Relaxed structures from a DFT study of NH2 adsorbed on amorphous Al2O3 with 7.2 F per nm²

They can include metastable forms and reference structures, such as a clean host or a free molecule. Learned potentials proposed many of the starting structures, and made any amorphous part.

A slab (Al36F8H8NO53, net moment 1 μB), relaxed in r2SCAN+rVV10 with the first 52 atoms held:
106
Lattice="10.3634 0 0 -0.0736 10.699 0 0 0 28" pbc="T T F"
H 0.559 4.656 5
H 9.607 0.713 5.199
H 5.632 10.403 5.731
O 0.467 5.129 5.829
O 9.748 10.666 5.761
H 9.216 6.821 6.071
O 5.081 10.394 6.52
H 5.85 3.325 6.611
H 1.074 0.032 6.696
O 8.667 6.339 6.703
O 9.895 2.857 6.856
O 7.309 9.059 6.923
O 7.394 1.112 7.008
O 5.21 2.731 7.013
O 2.407 3.369 7.13
Al 9.449 4.684 7.081
Al 1.776 5.05 7.104
O 2.843 6.349 7.106
Al 8.641 10.293 7.097
O 1.708 0.529 7.281
Al 1.059 2.227 7.485
Al 5.694 1.061 7.626
O 7.882 4.029 7.639
O 9.609 8.793 7.656
Al 8.473 2.212 7.85
Al 5.698 9.097 7.78
Al 8.071 7.673 7.858
O 3.776 9.044 8.201
Al 3.864 3.176 8.336
O 0.419 4.942 8.326
O 9.387 0.712 8.424
Al 3.141 7.388 8.432
O 4.031 1.361 8.509
O 6.329 7.542 8.528
Al 2.936 10.63 8.5
O 5.972 10.427 8.972
Al 6.879 4.149 9.114
O 0.801 2.328 9.245
O 5.134 4.168 9.174
Al 10.305 8.272 9.16
O 1.593 7.613 9.329
O 9.011 7.104 9.36
O 7.605 2.534 9.503
O 2.728 4.054 9.619
Al 0.226 0.58 9.739
O 4.096 6.629 9.674
Al 0.954 4.024 9.782
O 1.936 10.629 9.955
O 7.274 5.504 10.122
Al 5.875 6.843 10.183
O 9.971 9.604 10.252
Al 4.009 4.947 10.604
Al 8.877 5.944 10.71
Al 5.892 10.093 10.683
O 10.068 4.605 10.89
Al 8.131 1.843 11.044
Al 1.989 7.236 11.041
O 9.809 1.267 11.228
O 6.341 8.377 11.212
O 7.01 0.566 11.469
O 2.486 5.625 11.532
O 5.218 5.715 11.64
O 0.306 7.433 11.652
Al 2.6 10.427 11.685
O 4.458 10.55 11.659
Al 10.076 9.137 11.902
O 2.772 8.525 11.978
O 8.049 3.24 12.115
O 2.295 1.427 12.326
O 5.214 2.493 12.303
O 8.612 5.904 12.534
O 0.901 10.178 12.588
Al 9.55 4.282 12.716
Al 0.446 1.196 12.751
Al 5.743 0.693 12.937
F 0.414 2.998 12.941
O 8.839 8.514 12.943
Al 7.056 8.485 12.958
Al 3.611 2.326 13.053
Al 6.633 3.165 13.195
Al 2.265 5.219 13.271
Al 9.969 6.956 13.346
Al 5.145 5.955 13.372
O 0.555 5.429 13.472
O 3.207 3.866 13.603
Al 2.768 8.134 13.719
O 6.599 9.997 13.677
O 6.483 7.061 13.821
O 3.477 6.515 13.855
O 9.514 1.157 14.049
O 6.163 4.641 13.999
F 4.266 1.027 14.057
O 6.815 1.682 14.084
F 1.069 7.872 14.149
O 8.724 4.085 14.404
Al 7.668 5.641 14.357
Al 7.908 0.393 14.659
F 3.436 9.293 14.659
F 9.033 6.748 14.858
Al 9.426 2.62 15.136
F 0.522 2.945 15.842
F 8.207 9.908 15.774
F 8.295 1.831 16.152
N 7.173 5.729 16.283
H 6.806 4.959 16.839
H 7.227 6.584 16.838

A slab (Al36F8H8NO53, net moment 1 μB), relaxed in r2SCAN+rVV10 with the first 52 atoms held:
106
Lattice="10.3634 0 0 -0.0736 10.699 0 0 0 28" pbc="T T F"
H 0.559 4.656 5
H 9.607 0.713 5.199
H 5.632 10.403 5.731
O 0.467 5.129 5.829
O 9.748 10.666 5.761
H 9.216 6.821 6.071
O 5.081 10.394 6.52
H 5.85 3.325 6.611
H 1.074 0.032 6.696
O 8.667 6.339 6.703
O 9.895 2.857 6.856
O 7.309 9.059 6.923
O 7.394 1.112 7.008
O 5.21 2.731 7.013
O 2.407 3.369 7.13
Al 9.449 4.684 7.081
Al 1.776 5.05 7.104
O 2.843 6.349 7.106
Al 8.641 10.293 7.097
O 1.708 0.529 7.281
Al 1.059 2.227 7.485
Al 5.694 1.061 7.626
O 7.882 4.029 7.639
O 9.609 8.793 7.656
Al 8.473 2.212 7.85
Al 5.698 9.097 7.78
Al 8.071 7.673 7.858
O 3.776 9.044 8.201
Al 3.864 3.176 8.336
O 0.419 4.942 8.326
O 9.387 0.712 8.424
Al 3.141 7.388 8.432
O 4.031 1.361 8.509
O 6.329 7.542 8.528
Al 2.936 10.63 8.5
O 5.972 10.427 8.972
Al 6.879 4.149 9.114
O 0.801 2.328 9.245
O 5.134 4.168 9.174
Al 10.305 8.272 9.16
O 1.593 7.613 9.329
O 9.011 7.104 9.36
O 7.605 2.534 9.503
O 2.728 4.054 9.619
Al 0.226 0.58 9.739
O 4.096 6.629 9.674
Al 0.954 4.024 9.782
O 1.936 10.629 9.955
O 7.274 5.504 10.122
Al 5.875 6.843 10.183
O 9.971 9.604 10.252
Al 4.009 4.947 10.604
Al 8.883 5.929 10.68
Al 5.884 10.124 10.69
O 10.045 4.574 10.876
Al 8.123 1.84 11.044
Al 1.974 7.266 11.035
O 9.8 1.25 11.239
O 6.379 8.426 11.206
O 6.979 0.601 11.514
O 2.387 5.673 11.506
O 5.268 5.853 11.595
O 0.29 7.421 11.651
Al 2.601 10.416 11.714
O 4.458 10.572 11.684
Al 10.058 9.111 11.897
O 2.786 8.507 12.01
O 8.071 3.217 12.132
O 3.675 3.87 12.084
O 2.281 1.379 12.413
O 8.638 5.871 12.522
O 5.3 2.526 12.587
O 0.884 10.134 12.591
Al 9.588 4.236 12.674
Al 0.445 1.147 12.761
F 0.438 2.959 12.941
Al 7.085 8.505 12.932
Al 5.741 0.661 13.024
O 8.861 8.475 12.976
Al 3.556 2.365 13.134
Al 2.34 5.014 13.195
Al 5.204 5.988 13.306
Al 6.805 3.166 13.391
O 0.586 5.344 13.438
Al 10.041 6.906 13.355
Al 2.818 7.988 13.716
O 6.633 9.979 13.717
O 3.517 6.342 13.82
O 6.534 7.074 13.792
O 6.188 4.691 14.046
F 4.25 0.95 14.073
O 9.533 1.144 14.077
Al 7.71 5.679 14.13
O 6.859 1.633 14.197
F 1.114 7.779 14.168
N 2.786 3.567 14.424
O 8.627 4.018 14.376
Al 7.958 0.312 14.71
F 3.565 9.074 14.684
F 9.011 6.629 14.871
H 2.008 3.251 15.007
H 3.484 3.891 15.093
Al 9.369 2.586 15.168
F 8.342 9.804 15.753
F 0.443 3.001 15.89
F 8.331 1.727 16.213
